Relaxed structures from a DFT study of AlHCl2 adsorbed on Ir(111)

They can include metastable forms and reference structures, such as a clean host or a free molecule. Learned potentials proposed many of the starting structures, and made any amorphous part.

A slab (AlCl2HIr96), relaxed in rev-vdW-DF2 with the first 64 atoms held:
100
Lattice="10.9144 0 0 -5.4572 9.4522 0 0 0 27.5" pbc="T T F"
Ir 1.364 0.788 6
Ir 4.093 0.788 6
Ir 6.822 0.788 6
Ir 9.55 0.788 6
Ir 0 3.151 6
Ir 2.729 3.151 6
Ir 5.457 3.151 6
Ir 8.186 3.151 6
Ir -1.364 5.514 6
Ir 1.364 5.514 6
Ir 4.093 5.514 6
Ir 6.822 5.514 6
Ir -2.729 7.877 6
Ir 0 7.877 6
Ir 2.729 7.877 6
Ir 5.457 7.877 6
Ir 0 0 8.228
Ir 2.729 0 8.228
Ir 5.457 0 8.228
Ir 8.186 0 8.228
Ir -1.364 2.363 8.228
Ir 1.364 2.363 8.228
Ir 4.093 2.363 8.228
Ir 6.822 2.363 8.228
Ir -2.729 4.726 8.228
Ir 0 4.726 8.228
Ir 2.729 4.726 8.228
Ir 5.457 4.726 8.228
Ir -4.093 7.089 8.228
Ir -1.364 7.089 8.228
Ir 1.364 7.089 8.228
Ir 4.093 7.089 8.228
Ir 0 1.575 10.456
Ir 2.729 1.575 10.456
Ir 5.457 1.575 10.456
Ir 8.186 1.575 10.456
Ir -1.364 3.938 10.456
Ir 1.364 3.938 10.456
Ir 4.093 3.938 10.456
Ir 6.822 3.938 10.456
Ir -2.729 6.301 10.456
Ir 0 6.301 10.456
Ir 2.729 6.301 10.456
Ir 5.457 6.301 10.456
Ir -4.093 8.665 10.456
Ir -1.364 8.665 10.456
Ir 1.364 8.665 10.456
Ir 4.093 8.665 10.456
Ir 1.364 0.788 12.684
Ir 4.093 0.788 12.684
Ir 6.822 0.788 12.684
Ir 9.55 0.788 12.684
Ir 0 3.151 12.684
Ir 2.729 3.151 12.684
Ir 5.457 3.151 12.684
Ir 8.186 3.151 12.684
Ir -1.364 5.514 12.684
Ir 1.364 5.514 12.684
Ir 4.093 5.514 12.684
Ir 6.822 5.514 12.684
Ir -2.729 7.877 12.684
Ir 0 7.877 12.684
Ir 2.729 7.877 12.684
Ir 5.457 7.877 12.684
Ir 0 0.011 14.908
Ir 8.202 0.014 14.925
Ir -1.355 2.361 14.942
Ir 1.355 2.353 14.912
Ir 4.093 2.358 14.901
Ir 6.843 2.356 14.921
Ir 0.007 4.709 14.893
Ir 2.723 4.714 14.9
Ir 5.465 4.719 14.899
Ir 8.186 4.716 14.885
Ir -4.087 7.09 14.906
Ir -1.359 7.082 14.895
Ir 1.369 7.082 14.899
Ir 4.1 7.093 14.899
Ir -2.729 9.449 14.894
Ir 0.009 9.448 14.892
Ir 2.77 1.564 17.076
Ir 5.453 1.56 17.071
Ir 1.393 3.944 17.085
Ir 4.105 3.93 17.079
Ir -1.363 3.988 17.116
Ir 6.821 3.952 17.074
Ir -2.71 6.291 17.075
Ir 0.014 6.298 17.08
Ir 2.743 6.287 17.08
Ir 5.468 6.287 17.08
Ir -4.064 8.626 17.077
Ir 1.366 8.636 17.073
Ir 4.108 8.619 17.073
Ir -1.347 8.652 17.077
Ir 0.069 1.525 17.221
Ir 8.162 1.549 17.162
H 0.308 1.176 18.791
Al -0.891 2.773 19.196
Cl 8.168 1.58 19.656
Cl 0.036 3.415 20.972

A slab (AlCl2HIr96), relaxed in rev-vdW-DF2 with the first 64 atoms held:
100
Lattice="10.9144 0 0 -5.4572 9.4522 0 0 0 27.5" pbc="T T F"
Ir 1.364 0.788 6
Ir 4.093 0.788 6
Ir 6.822 0.788 6
Ir 9.55 0.788 6
Ir 0 3.151 6
Ir 2.729 3.151 6
Ir 5.457 3.151 6
Ir 8.186 3.151 6
Ir -1.364 5.514 6
Ir 1.364 5.514 6
Ir 4.093 5.514 6
Ir 6.822 5.514 6
Ir -2.729 7.877 6
Ir 0 7.877 6
Ir 2.729 7.877 6
Ir 5.457 7.877 6
Ir 0 0 8.228
Ir 2.729 0 8.228
Ir 5.457 0 8.228
Ir 8.186 0 8.228
Ir -1.364 2.363 8.228
Ir 1.364 2.363 8.228
Ir 4.093 2.363 8.228
Ir 6.822 2.363 8.228
Ir -2.729 4.726 8.228
Ir 0 4.726 8.228
Ir 2.729 4.726 8.228
Ir 5.457 4.726 8.228
Ir -4.093 7.089 8.228
Ir -1.364 7.089 8.228
Ir 1.364 7.089 8.228
Ir 4.093 7.089 8.228
Ir 0 1.575 10.456
Ir 2.729 1.575 10.456
Ir 5.457 1.575 10.456
Ir 8.186 1.575 10.456
Ir -1.364 3.938 10.456
Ir 1.364 3.938 10.456
Ir 4.093 3.938 10.456
Ir 6.822 3.938 10.456
Ir -2.729 6.301 10.456
Ir 0 6.301 10.456
Ir 2.729 6.301 10.456
Ir 5.457 6.301 10.456
Ir -4.093 8.665 10.456
Ir -1.364 8.665 10.456
Ir 1.364 8.665 10.456
Ir 4.093 8.665 10.456
Ir 1.364 0.788 12.684
Ir 4.093 0.788 12.684
Ir 6.822 0.788 12.684
Ir 9.55 0.788 12.684
Ir 0 3.151 12.684
Ir 2.729 3.151 12.684
Ir 5.457 3.151 12.684
Ir 8.186 3.151 12.684
Ir -1.364 5.514 12.684
Ir 1.364 5.514 12.684
Ir 4.093 5.514 12.684
Ir 6.822 5.514 12.684
Ir -2.729 7.877 12.684
Ir 0 7.877 12.684
Ir 2.729 7.877 12.684
Ir 5.457 7.877 12.684
Ir 2.734 0.002 14.897
Ir 5.46 0.012 14.901
Ir 8.188 0.001 14.901
Ir -1.363 2.362 14.893
Ir 1.373 2.365 14.894
Ir 4.104 2.377 14.914
Ir 6.818 2.365 14.889
Ir 0.004 4.721 14.907
Ir 2.744 4.723 14.907
Ir 5.461 4.718 14.944
Ir 8.183 4.726 14.884
Ir -1.368 7.084 14.896
Ir 1.371 7.084 14.902
Ir 4.108 7.069 14.924
Ir 6.813 7.071 14.921
Ir 5.46 9.446 14.893
Ir 2.723 1.548 17.074
Ir 5.474 1.546 17.087
Ir 0.009 1.566 17.074
Ir 8.2 1.566 17.081
Ir -1.357 3.93 17.078
Ir 1.342 3.93 17.075
Ir 6.889 3.906 17.118
Ir -2.695 6.295 17.073
Ir 0.002 6.3 17.08
Ir 2.703 6.314 17.075
Ir -4.077 8.676 17.072
Ir -1.354 8.657 17.078
Ir 1.369 8.661 17.079
Ir 4.094 8.679 17.074
Ir 4.04 3.911 17.219
Ir 5.465 6.335 17.158
H 3.623 3.892 18.791
Al 5.605 4.109 19.196
Cl 5.501 6.312 19.655
Cl 5.688 2.986 20.973

A slab (AlCl2HIr96), relaxed in rev-vdW-DF2 with the first 64 atoms held:
100
Lattice="10.9144 0 0 -5.4572 9.4522 0 0 0 27.5" pbc="T T F"
Ir 1.364 0.788 6
Ir 4.093 0.788 6
Ir 6.822 0.788 6
Ir 9.55 0.788 6
Ir 0 3.151 6
Ir 2.729 3.151 6
Ir 5.457 3.151 6
Ir 8.186 3.151 6
Ir -1.364 5.514 6
Ir 1.364 5.514 6
Ir 4.093 5.514 6
Ir 6.822 5.514 6
Ir -2.729 7.877 6
Ir 0 7.877 6
Ir 2.729 7.877 6
Ir 5.457 7.877 6
Ir 0 0 8.228
Ir 2.729 0 8.228
Ir 5.457 0 8.228
Ir 8.186 0 8.228
Ir -1.364 2.363 8.228
Ir 1.364 2.363 8.228
Ir 4.093 2.363 8.228
Ir 6.822 2.363 8.228
Ir -2.729 4.726 8.228
Ir 0 4.726 8.228
Ir 2.729 4.726 8.228
Ir 5.457 4.726 8.228
Ir -4.093 7.089 8.228
Ir -1.364 7.089 8.228
Ir 1.364 7.089 8.228
Ir 4.093 7.089 8.228
Ir 0 1.575 10.456
Ir 2.729 1.575 10.456
Ir 5.457 1.575 10.456
Ir 8.186 1.575 10.456
Ir -1.364 3.938 10.456
Ir 1.364 3.938 10.456
Ir 4.093 3.938 10.456
Ir 6.822 3.938 10.456
Ir -2.729 6.301 10.456
Ir 0 6.301 10.456
Ir 2.729 6.301 10.456
Ir 5.457 6.301 10.456
Ir -4.093 8.665 10.456
Ir -1.364 8.665 10.456
Ir 1.364 8.665 10.456
Ir 4.093 8.665 10.456
Ir 1.364 0.788 12.684
Ir 4.093 0.788 12.684
Ir 6.822 0.788 12.684
Ir 9.55 0.788 12.684
Ir 0 3.151 12.684
Ir 2.729 3.151 12.684
Ir 5.457 3.151 12.684
Ir 8.186 3.151 12.684
Ir -1.364 5.514 12.684
Ir 1.364 5.514 12.684
Ir 4.093 5.514 12.684
Ir 6.822 5.514 12.684
Ir -2.729 7.877 12.684
Ir 0 7.877 12.684
Ir 2.729 7.877 12.684
Ir 5.457 7.877 12.684
Ir 2.731 0.001 14.892
Ir 1.368 2.368 14.898
Ir 4.097 2.368 14.899
Ir 6.827 2.355 14.894
Ir 9.552 2.355 14.892
Ir -2.724 4.725 14.896
Ir 0.01 4.73 14.894
Ir 2.736 4.726 14.882
Ir 5.458 4.729 14.892
Ir -1.352 7.087 14.898
Ir 1.377 7.095 14.925
Ir 4.09 7.093 14.925
Ir 6.817 7.086 14.899
Ir 0.014 9.444 14.916
Ir 5.451 9.443 14.914
Ir 2.734 9.43 14.961
Ir 0.021 1.596 17.071
Ir 2.738 1.576 17.077
Ir 5.457 1.599 17.072
Ir 8.197 1.61 17.077
Ir -1.353 3.934 17.08
Ir 1.377 3.935 17.078
Ir 4.103 3.934 17.076
Ir 6.836 3.934 17.078
Ir -2.716 6.293 17.079
Ir -0.01 6.274 17.076
Ir 2.741 6.272 17.133
Ir 5.49 6.27 17.078
Ir -4.053 8.661 17.067
Ir -1.383 8.66 17.068
Ir 1.336 8.676 17.159
Ir 4.141 8.674 17.156
Al 2.729 7.051 19.468
Cl 1.068 8.614 19.608
Cl 4.411 8.596 19.605
H 2.724 6.144 20.763

A slab (AlCl2HIr96), relaxed in rev-vdW-DF2 with the first 64 atoms held:
100
Lattice="10.9144 0 0 -5.4572 9.4522 0 0 0 27.5" pbc="T T F"
Ir 1.364 0.788 6
Ir 4.093 0.788 6
Ir 6.822 0.788 6
Ir 9.55 0.788 6
Ir 0 3.151 6
Ir 2.729 3.151 6
Ir 5.457 3.151 6
Ir 8.186 3.151 6
Ir -1.364 5.514 6
Ir 1.364 5.514 6
Ir 4.093 5.514 6
Ir 6.822 5.514 6
Ir -2.729 7.877 6
Ir 0 7.877 6
Ir 2.729 7.877 6
Ir 5.457 7.877 6
Ir 0 0 8.228
Ir 2.729 0 8.228
Ir 5.457 0 8.228
Ir 8.186 0 8.228
Ir -1.364 2.363 8.228
Ir 1.364 2.363 8.228
Ir 4.093 2.363 8.228
Ir 6.822 2.363 8.228
Ir -2.729 4.726 8.228
Ir 0 4.726 8.228
Ir 2.729 4.726 8.228
Ir 5.457 4.726 8.228
Ir -4.093 7.089 8.228
Ir -1.364 7.089 8.228
Ir 1.364 7.089 8.228
Ir 4.093 7.089 8.228
Ir 0 1.575 10.456
Ir 2.729 1.575 10.456
Ir 5.457 1.575 10.456
Ir 8.186 1.575 10.456
Ir -1.364 3.938 10.456
Ir 1.364 3.938 10.456
Ir 4.093 3.938 10.456
Ir 6.822 3.938 10.456
Ir -2.729 6.301 10.456
Ir 0 6.301 10.456
Ir 2.729 6.301 10.456
Ir 5.457 6.301 10.456
Ir -4.093 8.665 10.456
Ir -1.364 8.665 10.456
Ir 1.364 8.665 10.456
Ir 4.093 8.665 10.456
Ir 1.364 0.788 12.684
Ir 4.093 0.788 12.684
Ir 6.822 0.788 12.684
Ir 9.55 0.788 12.684
Ir 0 3.151 12.684
Ir 2.729 3.151 12.684
Ir 5.457 3.151 12.684
Ir 8.186 3.151 12.684
Ir -1.364 5.514 12.684
Ir 1.364 5.514 12.684
Ir 4.093 5.514 12.684
Ir 6.822 5.514 12.684
Ir -2.729 7.877 12.684
Ir 0 7.877 12.684
Ir 2.729 7.877 12.684
Ir 5.457 7.877 12.684
Ir 0.009 0 14.894
Ir 2.744 0.002 14.887
Ir 5.459 0.015 14.919
Ir 8.189 0.001 14.895
Ir -1.357 2.361 14.899
Ir 1.377 2.369 14.892
Ir 4.096 2.365 14.942
Ir 6.806 2.359 14.922
Ir 0.015 4.72 14.904
Ir 2.744 4.714 14.914
Ir 5.454 4.711 14.909
Ir 8.185 4.72 14.898
Ir -4.09 7.087 14.905
Ir -1.357 7.094 14.895
Ir 1.372 7.084 14.9
Ir 4.101 7.082 14.893
Ir 2.694 1.539 17.116
Ir 0.009 1.566 17.077
Ir 8.223 1.572 17.075
Ir -1.348 3.936 17.08
Ir 1.355 3.939 17.088
Ir 6.869 3.951 17.073
Ir -2.709 6.298 17.08
Ir 0.01 6.299 17.08
Ir 2.733 6.322 17.074
Ir 5.486 6.322 17.075
Ir -1.361 8.64 17.071
Ir 1.39 8.643 17.072
Ir -4.079 8.664 17.078
Ir 4.109 8.663 17.078
Ir 5.508 1.546 17.162
Ir 4.112 3.999 17.221
H 4.318 4.37 18.79
Al 3.527 2.539 19.198
Cl 5.487 1.527 19.656
Cl 2.514 3.018 20.979
